Relaxed structures: NbGaF6

In NbGaF6, one Nb atom in 4 was replaced by Ti, V or Zr. All runs used one cell of 32 atoms, in which the atoms and the lattice relaxed.

V substituting for Nb in NbGaF6 (R-3), 1 in 4, relaxed in PBEsol:
{"group": "R-3", "cell": {"a": 12.375, "c": 15.438}, "sites": [["F", "18f", 0.0186, 0.7855, 0.7684], ["F", "18f", 0.0325, 0.2913, 0.755], ["F", "18f", 0.054, 0.9188, 0.4332], ["F", "18f", 0.0606, 0.1926, 0.9031], ["Ga", "3a", 0, 0, 0], ["Ga", "9e", 0, 0.5, 0], ["Nb", "9d", 0, 0.5, 0.5], ["V", "3b", 0, 0, 0.5]]}

Zr substituting for Nb in NbGaF6 (R-3), 1 in 4, spin-polarized, relaxed in PBEsol:
{"group": "R-3", "cell": {"a": 11.906, "c": 15.109}, "sites": [["F", "18f", 0.0126, 0.7956, 0.7707], ["F", "18f", 0.0279, 0.3987, 0.4144], ["F", "18f", 0.0405, 0.1923, 0.9018], ["F", "18f", 0.0677, 0.9087, 0.4229], ["Ga", "3a", 0, 0, 0], ["Ga", "9e", 0, 0.5, 0], ["Nb", "9d", 0, 0.5, 0.5], ["Zr", "3b", 0, 0, 0.5]]}
